Relaxed crystal structures

Mg3N2 (Ia-3), relaxed in r2SCANh:
{"group": "Ia-3", "cell": {"a": 9.91}, "sites": [["Mg", "48e", 0.0979, 0.1389, 0.6323], ["N", "8a", 0, 0, 0], ["N", "24d", 0.2808, 0, 0.25]]}

Mg23SnN16 (P1), relaxed in r2SCANh:
{"group": "P1", "cell": {"a": 8.645, "b": 8.718, "c": 8.618, "alpha": 70.1, "beta": 70.74, "gamma": 109.89}, "sites": [["Sn", "1a", 0.7013, 0.9264, 0.5387], ["Mg", "1a", 0.264, 0.0436, 0.491], ["Mg", "1a", 0.5371, 0.5449, 0.7263], ["Mg", "1a", 0.4649, 0.457, 0.2736], ["Mg", "1a", 0.96, 0.2291, 0.9949], ["Mg", "1a", 0.0335, 0.7613, 0.0068], ["Mg", "1a", 0.7726, 0.272, 0.7717], ["Mg", "1a", 0.2312, 0.7357, 0.2286], ["Mg", "1a", 0.7697, 0.536, 0.9586], ["Mg", "1a", 0.2262, 0.4597, 0.043], ["Mg", "1a", 1.0008, 0.7264, 0.5373], ["Mg", "1a", 0.0051, 0.27, 0.4653], ["Mg", "1a", 0.7323, 0.7667, 0.2317], ["Mg", "1a", 0.2714, 0.2333, 0.7631], ["Mg", "1a", 0.5059, 0.968, 0.2607], ["Mg", "1a", 0.485, 0.0377, 0.7473], ["Mg", "1a", 0.2365, 0.5051, 0.5358], ["Mg", "1a", 0.7673, 0.4902, 0.4613], ["Mg", "1a", 0.268, 0.7304, 0.7304], ["Mg", "1a", 0.7333, 0.2734, 0.267], ["Mg", "1a", 0.9612, 0.9962, 0.7729], ["Mg", "1a", 0.0445, -0.0012, 0.2264], ["Mg", "1a", 0.5382, 0.7668, 0.9628], ["Mg", "1a", 0.4599, 0.2307, 0.0356], ["N", "1a", 0.0026, 0.0001, -0.0021], ["N", "1a", 0.0037, 0.4985, 0.4991], ["N", "1a", 0.4938, 0.0188, 0.4964], ["N", "1a", 0.4935, 0.4924, 0.008], ["N", "1a", 0.5308, 0.284, 0.7512], ["N", "1a", 0.4718, 0.7206, 0.2505], ["N", "1a", 0.954, 0.2002, 0.2667], ["N", "1a", 0.0297, 0.7824, 0.7478], ["N", "1a", 0.2538, 0.9686, 0.2782], ["N", "1a", 0.7533, 0.0431, 0.7308], ["N", "1a", 0.75, 0.5296, 0.2158], ["N", "1a", 0.2419, 0.4628, 0.7873], ["N", "1a", 0.2766, 0.7462, 0.9729], ["N", "1a", 0.7209, 0.2531, 0.0308], ["N", "1a", 0.2174, 0.2506, 0.5318], ["N", "1a", 0.8033, 0.741, 0.4486]]}

PbMg23N16 (P1), relaxed in r2SCANh:
{"group": "P1", "cell": {"a": 8.68, "b": 8.77, "c": 8.642, "alpha": 69.91, "beta": 70.83, "gamma": 110.1}, "sites": [["Pb", "1a", 0.7019, 0.9237, 0.5402], ["Mg", "1a", 0.2591, 0.0432, 0.491], ["Mg", "1a", 0.5404, 0.5376, 0.7239], ["Mg", "1a", 0.4653, 0.4561, 0.2732], ["Mg", "1a", 0.9634, 0.2327, 0.9944], ["Mg", "1a", 0.0334, 0.7614, 0.0073], ["Mg", "1a", 0.7725, 0.2714, 0.7743], ["Mg", "1a", 0.2301, 0.7352, 0.229], ["Mg", "1a", 0.7696, 0.5368, 0.9586], ["Mg", "1a", 0.2323, 0.4652, 0.0376], ["Mg", "1a", 0.9996, 0.723, 0.5375], ["Mg", "1a", 0.0051, 0.2704, 0.4658], ["Mg", "1a", 0.7322, 0.7638, 0.2339], ["Mg", "1a", 0.272, 0.2323, 0.7622], ["Mg", "1a", 0.5039, 0.968, 0.2627], ["Mg", "1a", 0.4853, 0.0375, 0.7472], ["Mg", "1a", 0.2385, 0.5055, 0.5343], ["Mg", "1a", 0.7684, 0.485, 0.4604], ["Mg", "1a", 0.2604, 0.7315, 0.73], ["Mg", "1a", 0.7322, 0.2725, 0.2668], ["Mg", "1a", 0.9605, 0.997, 0.7755], ["Mg", "1a", 0.044, -0.0028, 0.2267], ["Mg", "1a", 0.5393, 0.7706, 0.9704], ["Mg", "1a", 0.4601, 0.2304, 0.036], ["N", "1a", 0.0036, 0.0007, -0.0012], ["N", "1a", 0.005, 0.497, 0.4998], ["N", "1a", 0.4847, 0.0194, 0.4977], ["N", "1a", 0.4986, 0.4985, 0.0018], ["N", "1a", 0.5296, 0.2811, 0.7529], ["N", "1a", 0.472, 0.7207, 0.2521], ["N", "1a", 0.9644, 0.2122, 0.2566], ["N", "1a", 0.0271, 0.7824, 0.7481], ["N", "1a", 0.2526, 0.9678, 0.2776], ["N", "1a", 0.7527, 0.0439, 0.7424], ["N", "1a", 0.7493, 0.5283, 0.2152], ["N", "1a", 0.2496, 0.4692, 0.7814], ["N", "1a", 0.2788, 0.7473, 0.9707], ["N", "1a", 0.7215, 0.2544, 0.0315], ["N", "1a", 0.2171, 0.2508, 0.5315], ["N", "1a", 0.8043, 0.7305, 0.4482]]}

Mg23GeN16 (P1), relaxed in r2SCANh:
{"group": "P1", "cell": {"a": 8.548, "b": 8.573, "c": 8.576, "alpha": 70.91, "beta": 70.87, "gamma": 109.25}, "sites": [["Ge", "1a", 0.6566, 0.8828, 0.5853], ["Mg", "1a", 0.2713, 0.041, 0.4925], ["Mg", "1a", 0.5263, 0.5359, 0.7379], ["Mg", "1a", 0.4655, 0.4556, 0.2738], ["Mg", "1a", 0.9659, 0.2373, 0.9922], ["Mg", "1a", 0.0341, 0.7636, 0.0082], ["Mg", "1a", 0.774, 0.271, 0.7669], ["Mg", "1a", 0.2287, 0.7365, 0.2301], ["Mg", "1a", 0.7709, 0.5303, 0.9624], ["Mg", "1a", 0.2302, 0.4682, 0.0399], ["Mg", "1a", 0.9977, 0.7323, 0.539], ["Mg", "1a", 0.0018, 0.2622, 0.4553], ["Mg", "1a", 0.732, 0.7732, 0.2302], ["Mg", "1a", 0.2671, 0.2304, 0.7652], ["Mg", "1a", 0.5099, 0.9666, 0.2592], ["Mg", "1a", 0.4863, 0.0368, 0.7448], ["Mg", "1a", 0.2329, 0.5029, 0.5345], ["Mg", "1a", 0.7624, 0.4944, 0.4643], ["Mg", "1a", 0.2664, 0.7249, 0.7334], ["Mg", "1a", 0.745, 0.2687, 0.2712], ["Mg", "1a", 0.9621, 0.9938, 0.768], ["Mg", "1a", 0.0353, 0.0134, 0.2372], ["Mg", "1a", 0.5375, 0.7641, 0.9641], ["Mg", "1a", 0.4566, 0.2261, 0.0384], ["N", "1a", -0.0015, 0, -0.0007], ["N", "1a", -0.0022, 0.5, 0.4989], ["N", "1a", 0.5104, 0.0056, 0.4961], ["N", "1a", 0.4962, 0.4907, 0.0095], ["N", "1a", 0.5317, 0.2849, 0.7482], ["N", "1a", 0.4685, 0.7175, 0.2508], ["N", "1a", 0.9795, 0.2321, 0.2376], ["N", "1a", 0.0324, 0.7798, 0.75], ["N", "1a", 0.2502, 0.9692, 0.2833], ["N", "1a", 0.7525, 0.0328, 0.7121], ["N", "1a", 0.7522, 0.5306, 0.2194], ["N", "1a", 0.2419, 0.4627, 0.7821], ["N", "1a", 0.28, 0.755, 0.971], ["N", "1a", 0.7177, 0.2461, 0.0309], ["N", "1a", 0.218, 0.2471, 0.5312], ["N", "1a", 0.7886, 0.7618, 0.4607]]}

Mg23CdN16 (P1), relaxed in r2SCANh:
{"group": "P1", "cell": {"a": 8.613, "b": 8.636, "c": 8.597, "alpha": 70.4, "beta": 70.74, "gamma": 109.64}, "sites": [["Cd", "1a", 0.719, 0.9407, 0.5193], ["Mg", "1a", 0.2649, 0.042, 0.4923], ["Mg", "1a", 0.5366, 0.5387, 0.7272], ["Mg", "1a", 0.466, 0.4583, 0.2711], ["Mg", "1a", 0.9682, 0.2395, 0.9913], ["Mg", "1a", 0.0355, 0.7637, 0.0059], ["Mg", "1a", 0.7713, 0.267, 0.7719], ["Mg", "1a", 0.2307, 0.7369, 0.2277], ["Mg", "1a", 0.7715, 0.5356, 0.9586], ["Mg", "1a", 0.2343, 0.4704, 0.0359], ["Mg", "1a", 0.9961, 0.7274, 0.5397], ["Mg", "1a", 0.0056, 0.2694, 0.4587], ["Mg", "1a", 0.7307, 0.7688, 0.2346], ["Mg", "1a", 0.2721, 0.2311, 0.762], ["Mg", "1a", 0.5059, 0.9665, 0.2635], ["Mg", "1a", 0.4926, 0.0359, 0.739], ["Mg", "1a", 0.2378, 0.5066, 0.5328], ["Mg", "1a", 0.7638, 0.4888, 0.4642], ["Mg", "1a", 0.2628, 0.7312, 0.7285], ["Mg", "1a", 0.7384, 0.2714, 0.2682], ["Mg", "1a", 0.9597, 0.9949, 0.7717], ["Mg", "1a", 0.0427, 0.0079, 0.2286], ["Mg", "1a", 0.5416, 0.7721, 0.9675], ["Mg", "1a", 0.4597, 0.2295, 0.0346], ["N", "1a", 0.0018, 0.0012, -0.0004], ["N", "1a", 0.0015, 0.4993, 0.4987], ["N", "1a", 0.4907, 0.0073, 0.5], ["N", "1a", 0.5024, 0.5021, -0.002], ["N", "1a", 0.5308, 0.2809, 0.7505], ["N", "1a", 0.4702, 0.7198, 0.2508], ["N", "1a", 0.9782, 0.2289, 0.2408], ["N", "1a", 0.0293, 0.7816, 0.7491], ["N", "1a", 0.2503, 0.9692, 0.2794], ["N", "1a", 0.7499, 0.0355, 0.7312], ["N", "1a", 0.7509, 0.5306, 0.2173], ["N", "1a", 0.2535, 0.4726, 0.7769], ["N", "1a", 0.2822, 0.7515, 0.9676], ["N", "1a", 0.7202, 0.2513, 0.0311], ["N", "1a", 0.2184, 0.2506, 0.5301], ["N", "1a", 0.7877, 0.7383, 0.4637]]}

Mg23HgN16 (P1), relaxed in r2SCANh:
{"group": "P1", "cell": {"a": 8.621, "b": 8.644, "c": 8.594, "alpha": 70.51, "beta": 70.82, "gamma": 109.75}, "sites": [["Hg", "1a", 0.7042, 0.9263, 0.5199], ["Mg", "1a", 0.2627, 0.0421, 0.4923], ["Mg", "1a", 0.5363, 0.5382, 0.7283], ["Mg", "1a", 0.4654, 0.4578, 0.2712], ["Mg", "1a", 0.9689, 0.24, 0.9905], ["Mg", "1a", 0.0361, 0.7644, 0.0058], ["Mg", "1a", 0.772, 0.2684, 0.7718], ["Mg", "1a", 0.2306, 0.7361, 0.2276], ["Mg", "1a", 0.7714, 0.5356, 0.959], ["Mg", "1a", 0.2354, 0.4718, 0.0348], ["Mg", "1a", 0.9981, 0.7265, 0.5396], ["Mg", "1a", 0.0009, 0.2641, 0.4601], ["Mg", "1a", 0.7314, 0.7688, 0.2334], ["Mg", "1a", 0.2721, 0.231, 0.7617], ["Mg", "1a", 0.5061, 0.9671, 0.2627], ["Mg", "1a", 0.494, 0.0362, 0.7398], ["Mg", "1a", 0.2366, 0.505, 0.5325], ["Mg", "1a", 0.7626, 0.4861, 0.4647], ["Mg", "1a", 0.2625, 0.7312, 0.7288], ["Mg", "1a", 0.7409, 0.2728, 0.2668], ["Mg", "1a", 0.9591, 0.9945, 0.7722], ["Mg", "1a", 0.0429, 0.0099, 0.2296], ["Mg", "1a", 0.542, 0.772, 0.9667], ["Mg", "1a", 0.4597, 0.2294, 0.0347], ["N", "1a", 0.002, 0.0012, 0.9999], ["N", "1a", 0.0009, 0.4985, 0.498], ["N", "1a", 0.4889, 0.012, 0.5001], ["N", "1a", 0.5023, 0.5015, 0.9985], ["N", "1a", 0.5309, 0.2814, 0.7505], ["N", "1a", 0.4701, 0.7196, 0.2512], ["N", "1a", 0.9807, 0.2327, 0.2369], ["N", "1a", 0.0293, 0.7815, 0.7492], ["N", "1a", 0.2505, 0.9692, 0.2795], ["N", "1a", 0.7493, 0.0361, 0.7337], ["N", "1a", 0.7512, 0.5309, 0.2171], ["N", "1a", 0.2536, 0.4729, 0.7757], ["N", "1a", 0.2827, 0.7522, 0.9671], ["N", "1a", 0.7202, 0.2513, 0.0313], ["N", "1a", 0.2172, 0.2498, 0.53], ["N", "1a", 0.7919, 0.7361, 0.4624]]}

Mg24PN15 (C2), relaxed in r2SCANh:
{"group": "C2", "cell": {"a": 14.118, "b": 10.043, "c": 10.044, "beta": 134.63}, "sites": [["Mg", "4c", 0.1082, 0, 0.4719], ["Mg", "4c", 0.1104, 0.2674, 0.5135], ["Mg", "4c", 0.1108, 0.7678, 0.7064], ["Mg", "4c", 0.1116, 0.0354, 0.0132], ["Mg", "4c", 0.1152, 0.5009, 0.7556], ["Mg", "4c", 0.1166, 0.3051, 0.9822], ["Mg", "4c", 0.1248, 0.8072, 0.2764], ["Mg", "4c", 0.1291, 0.5147, 0.2435], ["Mg", "4c", 0.1491, 0.2521, 0.2818], ["Mg", "4c", 0.1519, 0.5395, 0.5255], ["Mg", "4c", 0.1578, 0.04, 0.7887], ["Mg", "4c", 0.1664, 0.776, 0.024], ["P", "2a", 0, 0.6676, 0], ["N", "2a", 0, 0.182, 0], ["N", "2b", 0, 0.1203, 0.5], ["N", "2b", 0, 0.6203, 0.5], ["N", "4c", 0.0316, 0.3944, 0.2864], ["N", "4c", 0.035, 0.9043, 0.7823], ["N", "4c", 0.2444, 0.1449, 0.5206], ["N", "4c", 0.2437, 0.8935, 0.7377], ["N", "4c", 0.247, 0.4036, 0.7472], ["N", "4c", 0.2479, 0.1524, 0.0322]]}

Mg23PtN16 (P1), relaxed in r2SCANh:
{"group": "P1", "cell": {"a": 8.532, "b": 8.589, "c": 8.546, "alpha": 70.85, "beta": 71.37, "gamma": 109.53}, "sites": [["Pt", "1a", 0.6955, 0.9032, 0.5452], ["Mg", "1a", 0.2694, 0.0408, 0.4965], ["Mg", "1a", 0.5298, 0.5404, 0.7343], ["Mg", "1a", 0.4642, 0.4563, 0.2726], ["Mg", "1a", 0.9696, 0.2427, 0.9898], ["Mg", "1a", 0.0361, 0.7641, 0.0066], ["Mg", "1a", 0.7701, 0.27, 0.7695], ["Mg", "1a", 0.2302, 0.7363, 0.2293], ["Mg", "1a", 0.7709, 0.531, 0.9625], ["Mg", "1a", 0.2355, 0.4738, 0.0356], ["Mg", "1a", 1.0004, 0.729, 0.5404], ["Mg", "1a", -0.0009, 0.2617, 0.4549], ["Mg", "1a", 0.7325, 0.7732, 0.2273], ["Mg", "1a", 0.2678, 0.2307, 0.7652], ["Mg", "1a", 0.511, 0.9651, 0.265], ["Mg", "1a", 0.4879, 0.0357, 0.7451], ["Mg", "1a", 0.2343, 0.5034, 0.5334], ["Mg", "1a", 0.7583, 0.487, 0.4677], ["Mg", "1a", 0.2716, 0.7302, 0.7297], ["Mg", "1a", 0.7473, 0.2688, 0.2718], ["Mg", "1a", 0.959, 0.992, 0.7669], ["Mg", "1a", 0.0362, 0.0165, 0.2375], ["Mg", "1a", 0.5396, 0.7682, 0.9622], ["Mg", "1a", 0.4563, 0.2266, 0.0383], ["N", "1a", -0.002, 0.0008, -0.0007], ["N", "1a", -0.0028, 0.4981, 0.5004], ["N", "1a", 0.5048, 0.0084, 0.5067], ["N", "1a", 0.5002, 0.4967, 0.0043], ["N", "1a", 0.5295, 0.2838, 0.7513], ["N", "1a", 0.4682, 0.7174, 0.2515], ["N", "1a", 0.9895, 0.2439, 0.2275], ["N", "1a", 0.0317, 0.7796, 0.7508], ["N", "1a", 0.2497, 0.9685, 0.2856], ["N", "1a", 0.742, 0.0327, 0.7188], ["N", "1a", 0.7518, 0.5307, 0.2195], ["N", "1a", 0.2478, 0.4688, 0.7777], ["N", "1a", 0.2823, 0.7546, 0.9694], ["N", "1a", 0.7168, 0.2454, 0.0337], ["N", "1a", 0.2155, 0.2468, 0.5312], ["N", "1a", 0.7862, 0.7443, 0.4645]]}

Mg45Cd3N32 (R3), relaxed in r2SCANh:
{"group": "R3", "cell": {"a": 14.09, "c": 17.262}, "sites": [["Cd", "9b", 0.8002, 0.66, 0.2891], ["Mg", "9b", 0.8086, 0.6571, 0.7896], ["Mg", "9b", 0.1923, 0.339, 0.7093], ["Mg", "9b", 0.1909, 0.343, 0.2098], ["Mg", "9b", 0.2714, 1.0023, 0.1326], ["Mg", "9b", 0.2679, 0.9988, 0.6325], ["Mg", "9b", 0.7289, 0.0005, 0.8685], ["Mg", "9b", 0.7314, 0.0012, 0.3675], ["Mg", "9b", 0.765, 0.2681, 0.1363], ["Mg", "9b", 0.7678, 0.2697, 0.6358], ["Mg", "9b", 0.2333, 0.7292, 0.8631], ["Mg", "9b", 0.2346, 0.7316, 0.3641], ["Mg", "9b", 0.1538, 0.0737, 0.4428], ["Mg", "9b", 0.1565, 0.0763, 0.9428], ["Mg", "9b", 0.8446, 0.9261, 0.558], ["Mg", "9b", 0.844, 0.9252, 0.0578], ["N", "3a", 0, 0, -0.0002], ["N", "3a", 0, 0, 0.5014], ["N", "9b", 0.8382, 0.6681, 0.1616], ["N", "9b", 0.8331, 0.6671, 0.6666], ["N", "9b", 0.1054, 0.9281, 0.1767], ["N", "9b", 0.1026, 0.9276, 0.6768], ["N", "9b", 0.8965, 0.0737, 0.8235], ["N", "9b", 0.8982, 0.0663, 0.3242], ["N", "9b", 0.8993, 0.5724, 0.3234], ["N", "9b", 0.8959, 0.5723, 0.8229], ["N", "9b", 0.1103, 0.4236, 0.6807], ["N", "9b", 0.1031, 0.4268, 0.1768]]}

Ca3Mg45N32 (R3), relaxed in r2SCANh:
{"group": "R3", "cell": {"a": 14.152, "c": 17.337}, "sites": [["Ca", "9b", 0.8013, 0.6628, 0.2888], ["Mg", "9b", 0.8074, 0.6572, 0.79], ["Mg", "9b", 0.1968, 0.3413, 0.7095], ["Mg", "9b", 0.1882, 0.3424, 0.21], ["Mg", "9b", 0.272, 1.0051, 0.1303], ["Mg", "9b", 0.262, 0.9946, 0.6337], ["Mg", "9b", 0.7281, 0.0012, 0.8673], ["Mg", "9b", 0.7313, -0.0018, 0.3677], ["Mg", "9b", 0.7641, 0.2666, 0.1354], ["Mg", "9b", 0.7656, 0.2711, 0.6364], ["Mg", "9b", 0.2321, 0.7265, 0.8613], ["Mg", "9b", 0.2354, 0.7325, 0.3643], ["Mg", "9b", 0.1529, 0.0739, 0.4428], ["Mg", "9b", 0.1571, 0.0792, 0.9429], ["Mg", "9b", 0.8454, 0.9274, 0.5579], ["Mg", "9b", 0.8461, 0.9234, 0.0576], ["N", "3a", 0, 0, -0.0004], ["N", "3a", 0, 0, 0.5018], ["N", "9b", 0.8406, 0.6679, 0.161], ["N", "9b", 0.8295, 0.6665, 0.6668], ["N", "9b", 0.1073, 0.931, 0.1767], ["N", "9b", 0.1005, 0.9262, 0.6765], ["N", "9b", 0.8973, 0.0748, 0.8232], ["N", "9b", 0.8971, 0.0641, 0.3247], ["N", "9b", 0.8974, 0.576, 0.3229], ["N", "9b", 0.8953, 0.5713, 0.8232], ["N", "9b", 0.1141, 0.4232, 0.6803], ["N", "9b", 0.1017, 0.4255, 0.1771]]}

Mg45Cd3N32 (R3), relaxed in HSEsol:
{"group": "R3", "cell": {"a": 14.031, "c": 17.191}, "sites": [["Cd", "9b", 0.8007, 0.6598, 0.2892], ["Mg", "9b", 0.8085, 0.6571, 0.7896], ["Mg", "9b", 0.1922, 0.3391, 0.7093], ["Mg", "9b", 0.1911, 0.343, 0.2099], ["Mg", "9b", 0.2714, 0.0021, 0.1326], ["Mg", "9b", 0.2682, 0.9989, 0.6325], ["Mg", "9b", 0.7289, 0.0005, 0.8685], ["Mg", "9b", 0.7311, 0.0011, 0.3677], ["Mg", "9b", 0.7651, 0.2682, 0.1364], ["Mg", "9b", 0.7678, 0.2696, 0.6359], ["Mg", "9b", 0.2334, 0.7293, 0.8631], ["Mg", "9b", 0.2346, 0.7316, 0.364], ["Mg", "9b", 0.1538, 0.0736, 0.4428], ["Mg", "9b", 0.1564, 0.0761, 0.9428], ["Mg", "9b", 0.8447, 0.9261, 0.5581], ["Mg", "9b", 0.8441, 0.9254, 0.0579], ["N", "3a", 0, 0, 0.9999], ["N", "3a", 0, 0, 0.5014], ["N", "9b", 0.8379, 0.6681, 0.1619], ["N", "9b", 0.8333, 0.6671, 0.6666], ["N", "9b", 0.1054, 0.928, 0.1768], ["N", "9b", 0.1028, 0.9276, 0.6769], ["N", "9b", 0.8964, 0.0736, 0.8234], ["N", "9b", 0.8981, 0.0668, 0.3241], ["N", "9b", 0.8991, 0.5723, 0.3234], ["N", "9b", 0.8958, 0.5722, 0.8229], ["N", "9b", 0.1099, 0.4239, 0.6805], ["N", "9b", 0.1033, 0.4269, 0.1769]]}

Mg46N31H3 (P1), relaxed in r2SCANh:
{"group": "P1", "cell": {"a": 9.939, "b": 9.951, "c": 9.906, "alpha": 90.01, "beta": 90.01, "gamma": 90.03}, "sites": [["H", "1a", 0.0104, 0.0009, -0.0004], ["H", "1a", 0.5218, 0.5686, 0.0714], ["H", "1a", 0.5675, 0.0733, 0.5271], ["Mg", "1a", 0.1107, 0.8478, 0.8597], ["Mg", "1a", 0.1463, 0.8871, 0.1544], ["Mg", "1a", 0.1537, 0.1416, 0.8894], ["Mg", "1a", 0.8835, 0.1586, 0.1486], ["Mg", "1a", 0.8595, 0.1114, 0.846], ["Mg", "1a", 0.849, 0.8595, 0.1094], ["Mg", "1a", 0.606, 0.3568, 0.3712], ["Mg", "1a", 0.4096, 0.6383, 0.6276], ["Mg", "1a", 0.3693, 0.6007, 0.3595], ["Mg", "1a", 0.6333, 0.3782, 0.6403], ["Mg", "1a", 0.3612, 0.3701, 0.6003], ["Mg", "1a", 0.6379, 0.6288, 0.3765], ["Mg", "1a", 0.0973, 0.1384, 0.6284], ["Mg", "1a", 0.9037, 0.8632, 0.3717], ["Mg", "1a", 0.1278, 0.0995, 0.36], ["Mg", "1a", 0.8694, 0.8983, 0.6428], ["Mg", "1a", 0.1381, 0.868, 0.5937], ["Mg", "1a", 0.85, 0.13, 0.4215], ["Mg", "1a", 0.3966, 0.3628, 0.8719], ["Mg", "1a", 0.6376, 0.6017, 0.865], ["Mg", "1a", 0.3648, 0.3966, 0.1466], ["Mg", "1a", 0.6397, 0.3712, 0.1019], ["Mg", "1a", 0.3585, 0.6353, 0.8963], ["Mg", "1a", 0.1323, 0.6282, 0.0966], ["Mg", "1a", 0.8612, 0.3717, 0.9039], ["Mg", "1a", 0.0961, 0.3615, 0.1327], ["Mg", "1a", 0.9056, 0.6388, 0.8633], ["Mg", "1a", 0.1303, 0.4073, 0.8617], ["Mg", "1a", 0.8489, 0.5955, 0.1317], ["Mg", "1a", 0.36, 0.8691, 0.401], ["Mg", "1a", 0.6054, 0.8669, 0.6358], ["Mg", "1a", 0.3972, 0.1443, 0.366], ["Mg", "1a", 0.632, 0.897, 0.3589], ["Mg", "1a", 0.3713, 0.1051, 0.6423], ["Mg", "1a", 0.6277, 0.0972, 0.1316], ["Mg", "1a", 0.3733, 0.9034, 0.861], ["Mg", "1a", 0.3613, 0.1277, 0.097], ["Mg", "1a", 0.6439, 0.8652, 0.9057], ["Mg", "1a", 0.4181, 0.8499, 0.1305], ["Mg", "1a", 0.5971, 0.1324, 0.8484], ["Mg", "1a", 0.1347, 0.5998, 0.6365], ["Mg", "1a", 0.8727, 0.4006, 0.3635], ["Mg", "1a", 0.8554, 0.6277, 0.5931], ["Mg", "1a", 0.1414, 0.369, 0.4032], ["Mg", "1a", 0.903, 0.3628, 0.6321], ["Mg", "1a", 0.0974, 0.6383, 0.3677], ["N", "1a", 0.4983, 0.4951, 0.4961], ["N", "1a", -0.0002, 0, 0.5019], ["N", "1a", 0.4939, 0.499, -0.0003], ["N", "1a", -0.0007, 0.499, -0.0005], ["N", "1a", 0.4979, 0.0017, 0.4989], ["N", "1a", 0.5, -0.0021, -0.0017], ["N", "1a", 0.0049, 0.501, 0.5013], ["N", "1a", 0.2798, 0.0026, 0.2517], ["N", "1a", 0.7802, 0.003, 0.248], ["N", "1a", 0.2192, -0.0015, 0.7522], ["N", "1a", 0.7281, -0.0129, 0.7618], ["N", "1a", 0.7809, 0.4964, 0.7519], ["N", "1a", 0.2791, 0.5036, 0.7524], ["N", "1a", 0.7273, 0.4851, 0.25], ["N", "1a", 0.2178, 0.5014, 0.2489], ["N", "1a", 0.2489, 0.2804, 0.0034], ["N", "1a", 0.2486, 0.7805, 0.0018], ["N", "1a", 0.752, 0.2189, -0.0029], ["N", "1a", 0.765, 0.724, -0.0122], ["N", "1a", 0.751, 0.7812, 0.4962], ["N", "1a", 0.7592, 0.29, 0.5002], ["N", "1a", 0.2497, 0.7221, 0.4995], ["N", "1a", 0.2493, 0.2187, 0.5011], ["N", "1a", 0.004, 0.2498, 0.2815], ["N", "1a", 0.0043, 0.2479, 0.783], ["N", "1a", -0.0009, 0.7545, 0.2187], ["N", "1a", 0.0041, 0.749, 0.7166], ["N", "1a", 0.5002, 0.7506, 0.7813], ["N", "1a", 0.4945, 0.7566, 0.2929], ["N", "1a", 0.4853, 0.2543, 0.7294], ["N", "1a", 0.4999, 0.248, 0.2175]]}

Mg23ON15H (P1), relaxed in r2SCANh:
{"group": "P1", "cell": {"a": 9.906, "b": 9.924, "c": 9.885, "alpha": 90.26, "beta": 90.05, "gamma": 90.19}, "sites": [["O", "1a", 0.0054, 0.0024, 0.0022], ["H", "1a", 0.5218, 0.5694, 0.0712], ["H", "1a", 0.5663, 0.0733, 0.5288], ["Mg", "1a", 0.0999, 0.8565, 0.8645], ["Mg", "1a", 0.1386, 0.8984, 0.143], ["Mg", "1a", 0.1437, 0.1346, 0.9003], ["Mg", "1a", 0.8972, 0.1454, 0.1406], ["Mg", "1a", 0.867, 0.0994, 0.8593], ["Mg", "1a", 0.86, 0.867, 0.0977], ["Mg", "1a", 0.6058, 0.3587, 0.3703], ["Mg", "1a", 0.4105, 0.6378, 0.6275], ["Mg", "1a", 0.3699, 0.6, 0.3601], ["Mg", "1a", 0.6334, 0.3789, 0.6389], ["Mg", "1a", 0.3625, 0.3694, 0.6009], ["Mg", "1a", 0.6376, 0.6306, 0.3756], ["Mg", "1a", 0.0981, 0.1375, 0.6322], ["Mg", "1a", 0.9018, 0.8635, 0.3676], ["Mg", "1a", 0.1281, 0.098, 0.3621], ["Mg", "1a", 0.8686, 0.9004, 0.6398], ["Mg", "1a", 0.1378, 0.8685, 0.596], ["Mg", "1a", 0.8501, 0.13, 0.4169], ["Mg", "1a", 0.3967, 0.3604, 0.8726], ["Mg", "1a", 0.6383, 0.6019, 0.8652], ["Mg", "1a", 0.3646, 0.3968, 0.1465], ["Mg", "1a", 0.6422, 0.3712, 0.102], ["Mg", "1a", 0.357, 0.6352, 0.8957], ["Mg", "1a", 0.1325, 0.6315, 0.096], ["Mg", "1a", 0.8618, 0.3682, 0.9043], ["Mg", "1a", 0.095, 0.3632, 0.1318], ["Mg", "1a", 0.9073, 0.6364, 0.864], ["Mg", "1a", 0.1309, 0.403, 0.8621], ["Mg", "1a", 0.8487, 0.6015, 0.1324], ["Mg", "1a", 0.3573, 0.8689, 0.4001], ["Mg", "1a", 0.6048, 0.8677, 0.6361], ["Mg", "1a", 0.3975, 0.144, 0.3661], ["Mg", "1a", 0.6311, 0.8973, 0.3562], ["Mg", "1a", 0.371, 0.1049, 0.645], ["Mg", "1a", 0.6313, 0.0984, 0.1323], ["Mg", "1a", 0.37, 0.9028, 0.8611], ["Mg", "1a", 0.363, 0.1283, 0.0967], ["Mg", "1a", 0.6423, 0.8654, 0.9064], ["Mg", "1a", 0.4132, 0.8507, 0.1307], ["Mg", "1a", 0.6024, 0.1338, 0.8479], ["Mg", "1a", 0.136, 0.6025, 0.6405], ["Mg", "1a", 0.872, 0.397, 0.3567], ["Mg", "1a", 0.8495, 0.6301, 0.5972], ["Mg", "1a", 0.1456, 0.3665, 0.3995], ["Mg", "1a", 0.9, 0.3559, 0.6353], ["Mg", "1a", 0.1006, 0.6442, 0.365], ["N", "1a", 0.4989, 0.4952, 0.4962], ["N", "1a", -0.0004, -0.0001, 0.5014], ["N", "1a", 0.4941, 0.499, -0.0005], ["N", "1a", 0, 0.4989, -0.0007], ["N", "1a", 0.497, 0.0015, 0.4989], ["N", "1a", 0.4999, -0.0017, -0.0014], ["O", "1a", 0.007, 0.5015, 0.5], ["N", "1a", 0.2787, 0.0028, 0.2512], ["N", "1a", 0.7814, 0.0017, 0.2479], ["N", "1a", 0.2176, -0.0005, 0.7523], ["N", "1a", 0.7293, -0.0134, 0.7621], ["N", "1a", 0.7832, 0.4953, 0.7494], ["N", "1a", 0.2776, 0.5014, 0.7508], ["N", "1a", 0.7286, 0.4885, 0.2505], ["N", "1a", 0.216, 0.5018, 0.2516], ["N", "1a", 0.2481, 0.28, 0.0041], ["N", "1a", 0.2467, 0.781, -0.001], ["N", "1a", 0.7537, 0.2185, -0.0003], ["N", "1a", 0.7666, 0.725, -0.0144], ["N", "1a", 0.7505, 0.7799, 0.4947], ["N", "1a", 0.7621, 0.2933, 0.4973], ["N", "1a", 0.2475, 0.7196, 0.5006], ["N", "1a", 0.2487, 0.2202, 0.5022], ["N", "1a", 0.0051, 0.2507, 0.2822], ["N", "1a", 0.0027, 0.2475, 0.7831], ["N", "1a", 0.0002, 0.7541, 0.2186], ["N", "1a", 0.0021, 0.7467, 0.714], ["N", "1a", 0.4998, 0.7497, 0.7807], ["N", "1a", 0.492, 0.756, 0.2924], ["N", "1a", 0.4881, 0.2549, 0.7288], ["N", "1a", 0.5003, 0.2495, 0.2186]]}
